Relaxed structures: I41/amd SrCu2O2(100) on P63/mmc MoS2(0001)

1 cell of SrCu2O2(100) on 6 of MoS2(0001), with [010] along [1-100]; the film is strained by +1.5% and −3.1% in the plane and +2.0% along its normal. The learned potential PET-MAD placed the film on the substrate, for up to three pairs of terminations. DFT then relaxed up to 6 Å on each side of the interface, with the rest of the substrate held and the rest of the film rigid, and the same atoms of each slab alone.

The interface (28 Cu, 24 Mo, 28 O, 48 S and 14 Sr atoms), relaxed in r2SCAN+rVV10:
142
Lattice="0 5.4989 0 -9.5243 0 0 0 0 56" pbc="T T F"
S -7.938 0.918 7.101
S -4.763 0.918 7.101
S -1.589 0.918 7.101
S -6.351 3.667 7.101
S -3.176 3.667 7.101
S -0.001 3.667 7.101
Mo -6.352 1.833 8.657
Mo -3.177 1.833 8.657
Mo -0.002 1.833 8.657
Mo -7.939 4.583 8.657
Mo -4.764 4.583 8.657
Mo -1.59 4.583 8.657
S -7.939 0.918 10.212
S -4.764 0.918 10.212
S -1.589 0.918 10.212
S -6.352 3.668 10.212
S -3.177 3.668 10.212
S -0.002 3.668 10.212
S -6.349 1.833 13.262
S -3.175 1.833 13.262
S 0 1.833 13.262
S -7.937 4.582 13.262
S -4.762 4.582 13.262
S -1.587 4.582 13.262
Mo -7.937 0.916 14.818
Mo -4.762 0.916 14.818
Mo -1.587 0.916 14.818
Mo -6.349 3.666 14.818
Mo -3.175 3.666 14.818
Mo 0 3.666 14.818
S -6.349 1.833 16.373
S -3.175 1.833 16.373
S 0 1.833 16.373
S -7.937 4.582 16.373
S -4.762 4.582 16.373
S -1.587 4.582 16.373
S -7.937 0.916 19.463
S -4.762 0.916 19.463
S -1.587 0.916 19.463
S -6.349 3.666 19.463
S -3.175 3.666 19.463
S 0 3.666 19.463
Mo -6.349 1.833 21.019
Mo -3.175 1.833 21.019
Mo 0 1.833 21.019
Mo -7.937 4.582 21.019
Mo -4.762 4.582 21.019
Mo -1.587 4.582 21.019
S -7.937 0.916 22.575
S -4.762 0.916 22.575
S -1.587 0.916 22.575
S -6.349 3.666 22.575
S -3.175 3.666 22.575
S 0 3.666 22.575
S -9.485 1.85 25.628
S -6.302 1.848 25.644
S -7.895 4.596 25.628
S -4.734 4.617 25.644
S -1.559 4.609 25.636
S -3.148 1.864 25.651
Mo -7.897 0.926 27.185
Mo -4.726 0.938 27.215
Mo -1.546 0.948 27.186
Mo -9.483 3.685 27.182
Mo -6.313 3.685 27.196
Mo -3.153 3.706 27.198
S -9.473 1.847 28.736
S -7.903 4.595 28.749
S -1.548 4.609 28.74
S -6.326 1.847 28.763
S -3.119 1.886 28.779
S -4.737 4.604 28.772
Cu -2.61 2.575 30.801
Sr -7.966 2.703 31.632
O -0.926 2.81 31.641
O -8.106 0.178 31.712
Cu -4.426 4.11 31.705
Sr -0.902 5.464 31.749
Cu -4.511 1.368 31.773
O -3.307 0.021 31.914
O -5.626 2.778 31.952
Cu -6.91 0.043 33.034
Cu -1.904 2.766 33.195
O -0.891 0.001 34.439
Cu -9.219 1.378 34.444
Cu -9.222 4.121 34.442
O -5.687 5.478 34.408
Sr -3.286 0.019 34.509
O -3.218 2.729 34.475
O -8.028 2.752 34.501
Sr -5.642 2.772 34.487
Cu -6.842 5.487 35.813
Cu -2.059 2.776 35.868
O -3.232 0.017 37.227
Sr -0.851 0.018 37.227
Cu -4.419 1.393 37.228
Sr -7.997 2.77 37.227
O -5.618 2.761 37.23
O -0.861 2.845 37.228
Cu -4.428 4.142 37.228
O -7.99 5.435 37.229
Cu -6.806 0.019 38.608
Cu -2.043 2.769 38.611
Sr -3.235 0.021 39.99
O -0.856 0.011 39.993
O -5.623 0.096 39.991
Cu -9.191 1.392 39.992
O -3.228 2.686 39.992
O -7.994 2.766 39.99
Sr -5.613 2.767 39.99
Cu -9.181 4.143 39.991
Cu -6.805 0.019 41.374
Cu -2.044 2.768 41.371
O -3.232 0.017 42.753
Sr -0.851 0.018 42.753
Cu -4.419 1.393 42.754
Sr -7.997 2.77 42.752
O -5.618 2.761 42.756
O -0.861 2.845 42.754
Cu -4.428 4.142 42.755
O -7.99 5.435 42.755
Cu -2.074 2.782 44.1
Cu -6.854 0.004 44.181
Sr -3.305 0.01 45.495
O -0.908 0.015 45.542
Cu -9.225 1.387 45.536
O -3.196 2.743 45.512
O -8.029 2.761 45.477
Sr -5.637 2.754 45.524
Cu -9.23 4.135 45.538
O -5.722 0.042 45.602
Cu -1.745 2.756 46.692
Cu -6.948 0.008 46.982
O -5.704 2.743 48.057
O -3.378 5.492 48.067
Cu -4.569 1.347 48.25
Cu -4.572 4.142 48.249
Sr -0.968 0.012 48.252
Sr -8.027 2.785 48.3
O -8.158 5.452 48.308
O -0.93 2.741 48.404
Cu -2.74 2.747 48.88

The strained slab of I41/amd SrCu2O2(100) alone (28 Cu, 28 O and 14 Sr atoms), relaxed in r2SCAN+rVV10:
70
Lattice="0 5.4989 0 -9.5243 0 0 0 0 32" pbc="T T F"
Cu -2.733 2.763 7.176
O -0.92 2.744 7.582
Cu -4.568 1.365 7.735
Cu -4.575 4.141 7.738
O -8.17 5.432 7.701
Sr -0.972 0.03 7.75
Sr -8.033 2.814 7.754
O -3.394 0 7.895
O -5.701 2.75 7.92
Cu -6.945 0.016 9.015
Cu -1.711 2.766 9.321
O -0.902 0.031 10.426
O -5.712 0.063 10.389
Cu -9.228 4.15 10.449
Sr -3.303 0.023 10.509
Cu -9.219 1.4 10.451
O -8.025 2.777 10.513
Sr -5.625 2.765 10.5
O -3.194 2.763 10.47
Cu -6.855 0.016 11.807
Cu -2.08 2.794 11.897
O -3.23 0.03 13.237
Sr -0.849 0.031 13.236
Cu -4.417 1.406 13.238
Sr -7.995 2.783 13.236
O -5.616 2.774 13.239
O -0.859 2.858 13.237
Cu -4.426 4.155 13.238
O -7.988 5.448 13.238
Cu -6.804 0.032 14.618
Cu -2.041 2.782 14.621
Sr -3.232 0.034 15.999
O -0.854 0.024 16.002
O -5.621 0.109 16
Cu -9.189 1.405 16.001
O -3.226 2.699 16.001
O -7.992 2.779 16
Sr -5.611 2.78 15.999
Cu -9.179 4.155 16
Cu -6.803 0.032 17.384
Cu -2.042 2.781 17.381
O -3.23 0.03 18.763
Sr -0.849 0.031 18.762
Cu -4.417 1.406 18.764
Sr -7.995 2.783 18.762
O -5.616 2.774 18.765
O -0.859 2.858 18.763
Cu -4.426 4.155 18.764
O -7.988 5.448 18.764
Cu -2.072 2.795 20.11
Cu -6.852 0.017 20.191
Sr -3.303 0.023 21.504
Cu -9.223 1.399 21.546
O -8.027 2.774 21.487
Sr -5.635 2.767 21.534
O -3.194 2.756 21.522
Cu -9.228 4.148 21.548
O -0.906 0.028 21.551
O -5.72 0.055 21.612
Cu -1.743 2.769 22.701
Cu -6.946 0.021 22.992
O -3.376 0.006 24.077
O -5.702 2.756 24.066
Sr -0.966 0.025 24.261
Cu -4.567 1.36 24.259
Sr -8.025 2.798 24.309
Cu -4.57 4.155 24.258
O -8.156 5.465 24.317
O -0.928 2.754 24.414
Cu -2.738 2.76 24.889
